Relaxed structures from a DFT study of interstitial H near the interface of HfO2/SiO2 on Si0.75Ge0.25(001) strained to Si

They can include metastable forms and reference structures, such as a clean host or a free molecule. Learned potentials proposed many of the starting structures, and made any amorphous part.

A periodic cell (Ge22H5Hf33O130Si100, net moment 1 μB), relaxed in r2SCAN:
290
Lattice="10.8885 0 0 0 10.8885 0 1.0626 -0.3853 38.1647" pbc="T T T"
O 2.832 2.77 0.088
O 8.298 8.14 0.133
Si 4.04 3.864 0.231
Si 9.467 9.272 0.207
Si 1.585 1.751 0.335
Si 1.987 7.058 0.301
Si 4.055 9.392 0.282
Si 7.195 6.982 0.406
Si 7.493 1.803 0.494
Si 9.131 3.574 0.491
Ge 2.815 0.059 1.547
Si 0.231 8.138 1.506
Si 8.504 0.052 1.642
Si 5.666 2.774 1.615
Si 3.06 5.508 1.645
Ge 5.574 8.182 1.629
Ge 8.291 5.392 1.738
Ge 0.055 2.756 1.768
Si 4.28 1.378 2.943
Ge 1.544 4.214 3.001
Si 9.794 6.792 2.968
Si 1.506 9.525 2.973
Ge 7.003 9.615 2.97
Si 6.903 4.094 3.138
Si 4.323 6.811 3.113
Si 9.753 1.297 3.179
Ge 8.383 8.16 4.349
Si 5.596 0.042 4.376
Ge 2.916 2.738 4.361
Si 8.332 2.716 4.431
Si 0.187 5.509 4.439
Si 2.896 8.203 4.372
Si 0.243 -0.043 4.473
Si 5.636 5.477 4.516
Si 1.571 1.371 5.807
Si 6.958 1.371 5.753
Si 4.241 4.111 5.784
Si 9.719 4.098 5.784
Si 7.026 6.83 5.83
Si 1.549 6.859 5.758
Si 9.718 9.525 5.771
Si 4.266 9.551 5.772
Ge 8.337 0.009 7.138
Ge 5.593 2.722 7.141
Si 2.945 0.044 7.17
Si 11.08 2.734 7.165
Ge 2.887 5.484 7.162
Si 8.392 5.469 7.178
Si 5.64 8.198 7.167
Ge 11.04 8.151 7.164
Si 9.714 1.374 8.533
Ge 6.984 4.11 8.548
Si 4.3 6.821 8.545
Ge 1.528 9.576 8.537
Si 4.275 1.378 8.582
Si 1.526 4.109 8.551
Si 9.704 6.802 8.601
Si 6.989 9.541 8.562
Si 5.672 0.04 9.928
Si 11.004 0.008 9.923
Si 2.931 2.796 9.901
Si 5.613 5.465 9.943
Ge 2.918 8.169 9.934
Si 8.341 8.188 9.941
Ge 8.338 2.691 9.971
Si 11.075 5.451 9.952
Si 1.52 1.414 11.133
Si 4.309 9.589 11.245
Si 9.679 4.127 11.293
Si 1.544 6.804 11.334
Si 6.961 6.84 11.284
Si 6.979 1.326 11.423
Si 4.296 4.109 11.361
Si 9.664 9.539 11.368
Ge 2.917 0.118 12.503
Ge 11.046 2.685 12.556
Si 2.969 5.532 12.703
Ge 8.309 5.49 12.701
Ge 5.572 8.184 12.664
Si 11.076 8.18 12.684
Si 8.309 -0.047 12.835
Si 5.643 2.727 12.777
Ge 1.567 4.075 13.904
Si 1.622 9.597 13.878
Si 4.271 1.304 14.073
Si 9.763 1.334 14.057
Si 9.721 6.859 14.084
Si 6.975 4.106 14.169
Si 4.224 6.907 14.19
Ge 7.319 9.905 14.883
Si 2.638 2.486 15.244
Si 10.918 5.231 15.236
Si 0.526 0.176 15.312
Si 8.714 2.987 15.33
Si 3.23 8.747 15.347
Si 5.842 5.769 15.45
Si 5.004 10.387 15.426
Si 8.273 7.846 15.678
O 1.552 1.374 15.76
O 9.819 4.121 15.805
H 7.957 0.032 15.866
O 7.042 6.796 15.856
H 0.789 5.85 16.343
O 3.091 3.277 16.588
O 8.185 2.247 16.685
O 11.173 10.234 16.716
H 5.052 -0.013 16.838
O 2.45 8.63 16.82
O 5.145 5.409 16.881
O 8.919 7.999 17.18
Si 1.269 9.356 17.689
Si 2.628 3.36 18.136
O 6.507 3.57 18.11
Si 7.885 2.725 18.197
O 10.09 5.878 18.213
O 1.102 3.945 18.253
Si 5.336 4.667 18.296
Si 9.82 7.46 18.414
O 11.232 8.247 18.419
O 9.265 3.442 18.701
O 2.727 1.888 18.769
O 3.85 4.218 18.799
O 1.971 10.263 18.831
Si 10.549 4.455 18.852
O 7.473 1.486 19.128
O 5.947 5.605 19.469
Si 2.087 0.743 19.694
O 9.026 7.7 19.835
O 0.588 1.273 20.061
O 6.691 10.056 20.152
Si 7.554 0.534 20.42
O 10.777 4.698 20.423
O 9.15 0.245 20.609
O 2.943 0.541 21.045
Si 6.401 5.188 20.973
Si 10.412 1.021 21.225
O 7.848 4.529 21.232
Si 9.212 7.972 21.424
Hf 6.017 8.787 21.482
O 5.301 4.148 21.599
O 6.401 6.65 21.695
O 7.093 1.198 21.812
O 3.263 5.74 21.833
O 10.376 8.944 21.774
Hf 9.727 4.445 22.008
O 10.041 2.399 22.075
O 4.166 8.212 22.057
O 7.869 8.557 22.241
O 2.869 3.121 22.327
O 9.342 6.564 22.279
O 1.565 7.684 22.32
Si 3.903 4.347 22.356
O 11.071 0.269 22.504
Si 3.027 7.168 22.541
O 5.409 10.26 22.744
Hf 3.16 1.016 22.953
O 11.302 4.795 23.322
Hf 0.711 9.22 23.301
Hf 7.589 6.619 23.518
O 2.603 9.938 23.461
Hf 6.593 0.833 23.701
O 4.915 1.938 23.749
O 1.606 1.8 23.904
O 3.852 4.579 24.016
O 6.479 4.987 23.991
Hf 10.449 1.523 24.127
O 8.869 4.843 24.128
O 8.421 1.963 24.177
O 3.357 7.187 24.216
O 5.889 7.596 24.223
Hf 1.859 3.812 24.344
Hf 4.453 9.176 24.297
O 11.475 7.811 24.831
Hf 10.439 6.016 24.904
O 10.647 10.584 24.902
O 8.741 7.437 24.965
O 6.232 10.131 25.059
O 3.727 0.319 25.229
Hf 7.512 3.586 25.185
Hf 5.046 5.901 25.155
O 11.01 3.053 25.428
O 1.389 5.462 25.638
O 6.59 1.653 25.714
Hf 4.55 2.179 25.887
O 2.727 2.994 26.07
O 5.596 3.991 26.102
Hf 2.166 7.299 26.181
O 3.724 8.755 26.199
O 6.709 6.251 26.493
O 3.768 6.004 26.679
O 8.612 9.751 26.693
O 9.8 5.976 26.78
Hf 6.829 -0.263 26.925
O 1.463 0.757 27.017
Hf 8.306 7.567 26.957
O 1.288 9.101 27.038
Hf 10.53 10.402 26.957
O 8.004 3.738 27.078
Hf 3.028 10.456 27.073
O 9.931 1.434 27.2
Hf 0.946 2.696 27.325
O 4.699 0.874 27.521
O 6.5 8.799 27.724
Hf 6.516 4.896 28.062
O 1.952 6.885 28.24
O 9.98 7.926 28.191
O 7.272 1.113 28.36
O 10.397 3.893 28.37
Hf 8.884 2.475 28.546
O 2.246 3.771 28.488
O 4.909 3.653 28.625
Hf 3.386 5.45 28.663
O 8.03 6.152 28.718
Hf 9.963 5.833 28.919
O 5.23 6.37 29.016
O 2.777 9.702 29.035
O 10.625 10.315 29.041
Hf 0.84 8.492 29.146
Hf 5.602 1.861 29.37
O 0.926 1.847 29.514
O 7.303 3.448 29.57
Hf 5.766 8.311 29.554
O 5.414 10.467 29.828
O 3.732 1.489 30.062
O 11.074 6.917 30.282
O 9.281 1.861 30.442
Hf 2.358 2.949 30.367
O 2.905 5.093 30.548
O 7.384 8.186 30.53
Hf 3.61 10.345 30.687
Hf 10.901 0.47 30.752
O 9.538 4.648 30.899
O 4.404 8.451 31.055
O 0.92 9.342 31.054
O 5.851 2.486 31.404
Hf 7.929 3.223 31.56
O 1.948 0.838 31.765
O 1.052 3.668 31.818
Si 10.574 4.485 32.119
Si 7.709 8.383 32.1
O 3.499 3.36 32.236
O 7.069 4.91 32.23
Hf 11.162 7.849 32.306
O 9.88 0.072 32.443
O 2.389 7.193 32.425
O 9.169 7.82 32.367
O 7.46 9.931 32.474
Hf 2.51 5.164 32.623
Si 4.831 2.582 32.678
O 7.803 1.685 32.793
O 11.23 5.793 32.788
O 6.495 7.57 32.914
O 3.211 9.818 32.866
O 4.261 1.098 33.049
Si 8.405 0.225 33.085
O 4.718 5.923 33.099
Hf 4.05 7.932 33.124
Si 2.747 0.457 33.154
O 9.747 3.568 33.215
Si 6.368 5.917 33.245
O 5.436 3.305 34.01
O 11.191 8.706 34.096
O 1.918 0.763 34.469
O 2.432 5.17 34.586
O 8.255 0.043 34.709
O 7.177 5.818 34.66
Si 9.967 3.416 34.877
O 3.41 7.583 34.981
O 11.496 2.868 35.212
O 8.776 2.488 35.417
O 9.629 4.896 35.419
O 9.25 7.451 35.399
O 3.478 2.527 35.485
Si 5.104 2.782 35.536
Si 10.749 8.12 35.525
Si 1.945 1.948 35.587
Si 8.48 6.042 35.616
Si 2.43 6.423 35.605
Si 7.794 1.22 35.715
O 6.181 1.547 35.669
O 11.811 6.956 35.885
O 5.437 3.776 36.788
O 10.806 9.195 36.774
O 1.845 1.26 37.051
O 2.834 5.848 37.076
O 7.863 5.967 37.117
O 8.113 0.756 37.22
H 5.768 9.581 37.239
H 10.694 3.623 37.338
O 4 7.911 37.975

A periodic cell (Ge22H5Hf33O130Si100, charge +1), relaxed in r2SCAN:
290
Lattice="10.8885 0 0 0 10.8885 0 1.0626 -0.3853 38.1647" pbc="T T T"
O 2.832 2.778 0.068
O 8.3 8.147 0.117
Si 4.041 3.871 0.223
Si 9.467 9.28 0.204
Si 1.587 1.759 0.325
Si 1.99 7.068 0.301
Si 4.056 9.4 0.277
Si 7.197 6.99 0.399
Si 7.495 1.812 0.49
Si 9.132 3.583 0.483
Ge 2.816 0.067 1.54
Si 0.232 8.147 1.502
Si 8.505 0.061 1.637
Si 5.666 2.782 1.607
Si 3.062 5.515 1.64
Ge 5.576 8.191 1.623
Ge 8.293 5.401 1.732
Ge 0.057 2.765 1.759
Si 4.28 1.387 2.936
Ge 1.544 4.223 2.995
Si 9.794 6.802 2.962
Si 1.506 9.535 2.969
Ge 7.005 9.624 2.966
Si 6.902 4.104 3.131
Si 4.324 6.82 3.109
Si 9.754 1.308 3.173
Ge 8.386 8.172 4.346
Si 5.598 0.054 4.37
Ge 2.917 2.748 4.354
Si 8.331 2.727 4.424
Si 0.187 5.519 4.433
Si 2.897 8.213 4.368
Si 0.244 -0.032 4.468
Si 5.637 5.485 4.511
Si 1.572 1.382 5.801
Si 6.959 1.383 5.75
Si 4.241 4.119 5.781
Si 9.716 4.111 5.778
Si 7.025 6.845 5.822
Si 1.548 6.869 5.753
Si 9.723 9.534 5.771
Si 4.268 9.564 5.766
Ge 8.336 0.017 7.133
Ge 5.593 2.733 7.142
Si 2.948 0.058 7.165
Si 11.079 2.747 7.155
Ge 2.887 5.494 7.156
Si 8.391 5.488 7.17
Si 5.638 8.209 7.162
Ge 11.05 8.164 7.169
Si 9.716 1.385 8.52
Si 1.521 4.122 8.545
Ge 6.977 4.137 8.54
Si 4.294 6.834 8.538
Ge 1.55 9.583 8.542
Si 4.272 1.39 8.585
Si 9.701 6.818 8.598
Si 6.987 9.552 8.559
Si 5.666 0.043 9.931
Si 11.014 0.019 9.908
Ge 8.338 2.713 9.943
Si 2.924 2.812 9.9
Si 5.605 5.487 9.943
Si 11.074 5.467 9.945
Si 8.335 8.202 9.945
Ge 2.941 8.186 9.952
Si 1.528 1.414 11.132
Si 9.678 4.131 11.276
Si 1.538 6.822 11.329
Si 6.952 6.851 11.29
Si 4.348 9.573 11.285
Si 6.979 1.358 11.389
Si 4.277 4.138 11.358
Si 9.674 9.561 11.353
Ge 2.924 0.11 12.503
Ge 11.037 2.687 12.543
Si 5.631 2.747 12.745
Ge 8.302 5.487 12.68
Si 2.946 5.556 12.72
Si 11.073 8.196 12.683
Si 8.312 -0.007 12.797
Ge 5.65 8.211 12.763
Ge 1.535 4.089 13.909
Si 1.61 9.614 13.894
Si 4.266 1.336 14.051
Si 9.738 1.352 14.053
Si 6.943 4.121 14.145
Si 9.713 6.856 14.064
Si 4.191 6.946 14.211
Ge 7.018 9.542 14.36
Si 2.624 2.491 15.212
Si 10.865 5.219 15.239
Si 0.501 0.21 15.294
Si 8.659 2.985 15.307
Si 5.807 5.777 15.435
Si 3.231 8.83 15.39
Si 5.042 10.452 15.405
Si 8.232 7.83 15.62
O 1.55 1.381 15.773
O 9.756 4.119 15.826
O 7.036 6.757 15.886
H 0.704 5.842 16.369
O 8.103 2.183 16.632
O 3.116 3.264 16.566
O 11.099 10.285 16.709
H 5.266 0.016 16.81
O 5.105 5.42 16.871
O 2.464 8.801 16.896
O 8.888 8.01 17.131
Si 1.185 9.425 17.688
Si 7.812 2.692 18.133
Si 2.613 3.404 18.08
O 6.433 3.535 18.077
O 1.057 3.924 18.172
Si 5.304 4.674 18.272
O 10.056 5.897 18.326
Si 9.769 7.494 18.387
O 11.192 8.262 18.381
O 9.201 3.428 18.6
O 2.693 1.947 18.793
O 3.802 4.262 18.787
Si 10.491 4.415 18.789
O 1.713 10.37 18.923
O 7.427 1.483 19.119
O 5.948 5.587 19.448
Si 2.139 0.791 19.723
O 8.979 7.778 19.805
O 6.727 10.031 20.134
O 0.625 1.581 20.228
H 0.673 2.574 20.25
Si 7.573 0.514 20.387
O 10.801 4.363 20.382
O 9.217 0.296 20.483
Si 6.405 5.181 20.951
O 2.934 0.54 21.068
O 7.859 4.523 21.201
Si 10.316 1.056 21.34
Si 9.196 7.996 21.397
Hf 6.019 8.778 21.473
O 5.308 4.143 21.587
O 6.415 6.648 21.667
O 7.195 1.125 21.826
O 3.262 5.726 21.815
O 10.368 8.953 21.763
Hf 9.718 4.471 22.018
O 4.164 8.202 22.027
O 9.967 2.41 22.17
O 9.339 6.561 22.205
O 7.868 8.562 22.247
O 2.876 3.103 22.311
Si 3.907 4.335 22.344
O 1.562 7.671 22.299
O 11.043 0.267 22.515
Si 3.027 7.156 22.52
O 5.4 10.261 22.728
Hf 3.17 1.012 23.019
O 11.315 4.803 23.296
Hf 0.707 9.193 23.302
O 2.591 9.925 23.446
Hf 7.595 6.623 23.503
Hf 6.6 0.812 23.713
O 4.936 1.941 23.741
O 1.587 1.803 23.899
O 3.854 4.572 24
O 6.491 4.99 23.968
O 8.88 4.829 24.093
Hf 10.444 1.515 24.233
O 8.422 1.929 24.216
O 3.364 7.181 24.194
O 5.897 7.595 24.196
Hf 1.863 3.819 24.348
Hf 4.453 9.161 24.278
O 11.479 7.787 24.819
Hf 10.442 5.995 24.919
O 8.757 7.417 24.949
O 10.664 10.547 24.907
Hf 5.055 5.894 25.141
O 6.22 10.122 25.052
O 3.711 0.338 25.187
Hf 7.505 3.576 25.178
O 11.013 3.085 25.44
O 1.405 5.457 25.631
O 6.583 1.641 25.717
Hf 4.558 2.176 25.904
O 2.73 2.988 26.06
O 5.598 3.988 26.07
Hf 2.178 7.293 26.178
O 3.725 8.762 26.173
O 6.72 6.237 26.471
O 3.781 6.006 26.664
O 8.598 9.74 26.675
O 9.806 5.961 26.782
Hf 6.811 10.608 26.932
O 1.454 0.748 26.99
Hf 8.307 7.561 26.954
O 1.292 9.089 27.026
Hf 10.516 10.371 26.972
O 9.921 1.419 27.146
O 8.011 3.731 27.057
Hf 3.015 10.448 27.065
Hf 0.961 2.689 27.348
O 4.698 0.84 27.5
O 6.501 8.773 27.713
Hf 6.528 4.889 28.055
O 1.974 6.886 28.233
O 9.987 7.934 28.168
O 7.278 1.098 28.35
O 10.398 3.88 28.361
Hf 8.889 2.454 28.531
O 2.263 3.767 28.48
O 4.928 3.625 28.583
Hf 3.398 5.448 28.66
O 8.034 6.157 28.704
Hf 9.964 5.821 28.926
O 5.246 6.351 29.006
O 2.774 9.711 29.018
O 10.629 10.316 29.035
Hf 0.847 8.485 29.144
Hf 5.615 1.852 29.375
O 0.941 1.842 29.485
O 7.322 3.444 29.55
Hf 5.776 8.298 29.556
O 5.425 10.46 29.811
O 3.742 1.486 30.044
O 11.083 6.909 30.263
O 9.298 1.859 30.42
Hf 2.367 2.945 30.369
O 2.924 5.082 30.537
O 7.395 8.182 30.521
Hf 3.62 10.341 30.677
Hf 10.913 0.469 30.753
O 9.549 4.655 30.88
O 4.401 8.445 31.033
O 0.923 9.339 31.044
O 5.857 2.495 31.387
Hf 7.941 3.229 31.556
O 1.957 0.843 31.746
O 1.056 3.667 31.803
Si 10.581 4.488 32.108
Si 7.72 8.378 32.095
O 3.504 3.354 32.228
O 7.072 4.91 32.212
Hf 11.172 7.851 32.315
O 9.887 0.075 32.43
O 2.398 7.191 32.414
O 9.18 7.811 32.352
O 7.473 9.926 32.462
Hf 2.523 5.164 32.627
Si 4.84 2.581 32.67
O 7.808 1.679 32.764
O 11.241 5.794 32.776
O 3.213 9.818 32.842
O 6.499 7.568 32.899
O 4.274 1.09 33.02
Si 8.411 0.223 33.077
Si 2.757 0.458 33.142
O 4.721 5.922 33.087
Hf 4.056 7.931 33.126
O 9.743 3.572 33.193
Si 6.373 5.914 33.237
O 5.446 3.304 33.997
O 11.192 8.715 34.089
O 1.926 0.766 34.451
O 2.438 5.174 34.58
O 7.184 5.817 34.646
O 8.258 0.048 34.697
Si 9.97 3.419 34.865
O 3.412 7.584 34.969
O 11.499 2.869 35.185
O 8.773 2.492 35.392
O 9.634 4.901 35.397
O 9.252 7.456 35.381
O 3.482 2.53 35.459
Si 5.109 2.784 35.53
Si 10.748 8.128 35.523
Si 1.949 1.951 35.575
Si 8.485 6.046 35.608
Si 2.431 6.426 35.605
Si 7.796 1.224 35.709
O 6.184 1.547 35.654
O 11.811 6.96 35.864
O 5.44 3.782 36.776
O 10.81 9.201 36.767
O 1.849 1.266 37.036
O 2.833 5.857 37.072
O 7.87 5.971 37.106
O 8.121 0.766 37.211
H 5.769 9.588 37.233
H 10.687 3.627 37.324
O 4.002 7.917 37.964

A periodic cell (Ge22H5Hf33O130Si100, charge +1), relaxed in r2SCAN:
290
Lattice="10.8885 0 0 0 10.8885 0 1.0626 -0.3853 38.1647" pbc="T T T"
O 2.837 2.764 0.077
O 8.307 8.134 0.129
Si 4.044 3.86 0.226
Si 9.472 9.269 0.207
Si 1.588 1.748 0.325
Si 1.993 7.057 0.298
Si 4.063 9.389 0.283
Si 7.201 6.979 0.404
Si 7.498 1.802 0.489
Si 9.136 3.572 0.488
Ge 2.819 0.056 1.545
Si 0.238 8.135 1.505
Si 8.507 0.05 1.639
Si 5.67 2.771 1.612
Si 3.064 5.503 1.641
Ge 5.581 8.178 1.631
Ge 8.296 5.388 1.738
Ge 0.06 2.751 1.764
Si 4.286 1.373 2.942
Ge 1.549 4.208 2.997
Si 9.801 6.787 2.967
Si 1.513 9.52 2.974
Ge 7.012 9.611 2.971
Si 6.908 4.088 3.138
Si 4.329 6.804 3.112
Si 9.759 1.292 3.177
Si 5.605 0.038 4.376
Ge 2.922 2.734 4.359
Si 8.338 2.71 4.431
Si 0.195 5.502 4.438
Si 2.904 8.197 4.373
Ge 8.393 8.158 4.351
Si 5.642 5.47 4.517
Si 0.249 10.841 4.473
Si 1.579 1.365 5.807
Si 6.967 1.363 5.758
Si 4.247 4.103 5.788
Si 9.726 4.091 5.784
Si 1.559 6.849 5.759
Si 7.032 6.828 5.827
Si 4.277 9.545 5.773
Si 9.731 9.517 5.778
Ge 8.346 -0.001 7.143
Ge 5.599 2.713 7.146
Si 2.956 0.039 7.168
Si 0.199 2.727 7.166
Ge 2.898 5.479 7.169
Si 8.4 5.469 7.174
Ge 11.058 8.141 7.172
Si 5.648 8.191 7.172
Si 9.726 1.365 8.535
Ge 6.985 4.116 8.54
Ge 1.558 9.562 8.541
Si 4.282 1.367 8.59
Si 1.532 4.101 8.555
Si 4.308 6.817 8.556
Si 9.713 6.794 8.604
Si 6.998 9.531 8.57
Si 5.678 0.025 9.94
Si 11.026 -0.011 9.917
Si 2.937 2.788 9.908
Ge 8.34 2.696 9.951
Si 11.082 5.442 9.957
Si 5.626 5.463 9.954
Ge 2.948 8.174 9.961
Si 8.351 8.176 9.951
Si 1.542 1.384 11.137
Si 9.681 4.108 11.289
Si 1.547 6.804 11.334
Si 6.981 6.82 11.304
Si 4.357 9.561 11.295
Si 6.987 1.339 11.405
Si 4.299 4.107 11.364
Si 9.685 9.53 11.364
Ge 2.945 0.104 12.525
Ge 11.026 2.637 12.538
Si 2.964 5.53 12.705
Ge 8.331 5.467 12.72
Si 11.084 8.168 12.704
Si 8.321 -0.036 12.802
Si 5.649 2.728 12.776
Ge 5.665 8.183 12.75
Ge 1.531 4.062 13.859
Si 1.635 9.589 13.895
Si 4.279 1.328 14.099
Si 9.75 1.301 14.077
Si 9.743 6.834 14.123
Si 6.97 4.095 14.185
Si 4.22 6.906 14.191
Ge 7.014 9.515 14.35
Si 2.598 2.496 15.204
Si 0.531 0.167 15.316
Si 8.691 2.941 15.338
Si 10.907 5.163 15.258
Si 3.252 8.764 15.367
Si 5.045 10.41 15.419
Si 5.819 5.761 15.457
Si 8.224 7.831 15.634
O 1.544 1.379 15.776
O 9.813 4.051 15.855
O 7.044 6.741 15.927
H 0.823 5.686 16.393
O 2.967 3.35 16.571
O 8.15 2.159 16.683
O 11.182 10.25 16.741
H 5.285 -0.055 16.831
O 5.071 5.425 16.884
O 2.473 8.646 16.85
O 8.866 8.091 17.139
Si 1.263 9.342 17.69
O 6.384 3.509 18.015
Si 2.692 3.276 18.128
O 10.008 5.907 18.123
Si 7.756 2.67 18.157
Si 5.298 4.672 18.277
Si 9.757 7.518 18.362
O 11.209 8.218 18.377
O 0.944 3.597 18.455
O 2.79 1.803 18.725
O 9.102 3.465 18.697
O 3.799 4.221 18.813
Si 10.296 4.529 18.877
O 1.918 10.22 18.893
H 0.731 2.769 18.994
O 7.359 1.484 19.144
O 5.961 5.557 19.45
Si 2.132 0.697 19.716
O 9 7.71 19.804
O 0.655 1.4 20.025
O 6.733 10.025 20.14
Si 7.58 0.508 20.405
O 10.666 4.779 20.393
O 9.211 0.319 20.461
Si 6.388 5.188 20.978
O 2.968 0.53 21.06
Si 10.43 1.073 21.182
O 7.83 4.523 21.242
Si 9.194 7.988 21.399
Hf 6.002 8.8 21.489
O 5.28 4.155 21.588
O 6.393 6.665 21.663
O 10.355 8.97 21.734
O 7.185 1.127 21.831
O 3.243 5.747 21.817
O 10.048 2.437 22.027
O 4.144 8.221 22.005
Hf 9.689 4.468 22.062
O 7.862 8.569 22.235
O 2.865 3.121 22.314
O 9.325 6.583 22.251
O 1.547 7.696 22.292
O 11.081 0.297 22.44
Si 3.886 4.358 22.352
Si 3.013 7.183 22.517
O 5.381 10.286 22.738
Hf 3.175 1.024 22.99
O 11.301 4.811 23.306
Hf 0.696 9.23 23.274
O 2.585 9.943 23.449
Hf 7.583 6.658 23.514
Hf 6.601 0.835 23.714
O 4.934 1.96 23.742
O 1.601 1.808 23.895
O 3.84 4.597 24.004
O 6.479 5.017 23.967
Hf 10.449 1.535 24.113
O 8.868 4.866 24.103
O 8.427 1.999 24.155
O 3.351 7.21 24.19
O 5.878 7.626 24.188
Hf 1.852 3.825 24.35
Hf 4.437 9.195 24.293
O 11.47 7.824 24.807
Hf 10.436 6.036 24.908
O 10.632 10.596 24.863
O 8.74 7.454 24.957
Hf 5.043 5.919 25.139
O 6.226 10.144 25.055
O 3.721 0.341 25.191
Hf 7.501 3.604 25.175
O 11.004 3.064 25.412
O 1.386 5.476 25.629
O 6.601 1.666 25.707
Hf 4.556 2.195 25.894
O 2.729 3.002 26.057
O 5.589 4.007 26.068
Hf 2.164 7.315 26.171
O 3.721 8.774 26.187
O 6.706 6.261 26.468
O 3.765 6.022 26.658
O 8.605 9.766 26.679
O 9.797 5.987 26.772
Hf 6.818 -0.258 26.932
Hf 10.522 10.417 26.944
O 1.456 0.767 26.981
Hf 8.299 7.583 26.959
O 1.28 9.112 27.017
O 7.999 3.754 27.059
Hf 3.015 10.468 27.069
O 9.925 1.447 27.183
Hf 0.939 2.705 27.329
O 4.699 0.866 27.498
O 6.504 8.796 27.715
Hf 6.514 4.91 28.051
O 1.957 6.904 28.225
O 9.97 7.935 28.184
O 7.271 1.124 28.351
O 10.391 3.905 28.356
Hf 8.879 2.486 28.538
O 2.246 3.782 28.472
O 4.913 3.646 28.584
Hf 3.379 5.463 28.652
O 8.021 6.17 28.702
Hf 9.954 5.842 28.924
O 5.228 6.372 28.998
O 2.764 9.726 29.019
O 10.622 10.328 29.016
Hf 0.831 8.503 29.137
Hf 5.604 1.874 29.369
O 0.929 1.856 29.484
O 7.303 3.465 29.557
Hf 5.766 8.314 29.552
O 5.415 10.472 29.806
O 3.732 1.5 30.041
O 11.078 6.922 30.266
O 9.285 1.876 30.425
Hf 2.356 2.959 30.358
O 2.913 5.098 30.532
O 7.382 8.188 30.525
Hf 10.9 0.479 30.74
Hf 3.613 10.356 30.676
O 9.536 4.665 30.884
O 4.397 8.46 31.036
O 0.905 9.353 31.038
O 5.848 2.502 31.39
Hf 7.929 3.239 31.558
O 1.944 0.852 31.744
O 1.049 3.68 31.798
Si 10.572 4.498 32.108
Si 7.708 8.39 32.096
O 3.495 3.367 32.223
O 7.066 4.921 32.222
Hf 11.161 7.861 32.308
O 9.878 0.084 32.423
O 2.389 7.203 32.412
O 9.169 7.825 32.355
O 7.462 9.939 32.46
Hf 2.512 5.175 32.619
Si 4.828 2.591 32.668
O 7.801 1.691 32.772
O 11.231 5.804 32.776
O 3.2 9.828 32.842
O 6.491 7.58 32.907
O 4.259 1.101 33.019
Si 8.405 0.234 33.073
Si 2.742 0.467 33.138
O 4.714 5.933 33.089
Hf 4.046 7.942 33.123
O 9.742 3.579 33.198
Si 6.365 5.927 33.242
O 5.435 3.308 33.999
O 11.187 8.715 34.091
O 1.915 0.773 34.452
O 2.432 5.178 34.575
O 8.258 0.052 34.695
O 7.174 5.826 34.654
Si 9.967 3.423 34.866
O 3.405 7.59 34.97
O 11.496 2.875 35.196
O 8.773 2.495 35.399
O 9.628 4.904 35.403
O 9.247 7.459 35.391
O 3.478 2.53 35.469
Si 5.105 2.784 35.529
Si 10.745 8.127 35.523
Si 1.944 1.953 35.578
Si 8.479 6.048 35.611
Si 2.427 6.428 35.601
Si 7.795 1.225 35.707
O 6.183 1.549 35.654
O 11.808 6.959 35.871
O 5.439 3.776 36.781
O 10.808 9.197 36.773
O 1.847 1.263 37.039
O 2.834 5.854 37.068
O 7.867 5.967 37.113
O 8.118 0.763 37.21
H 5.779 9.578 37.243
H 10.694 3.622 37.333
O 4.01 7.907 37.971
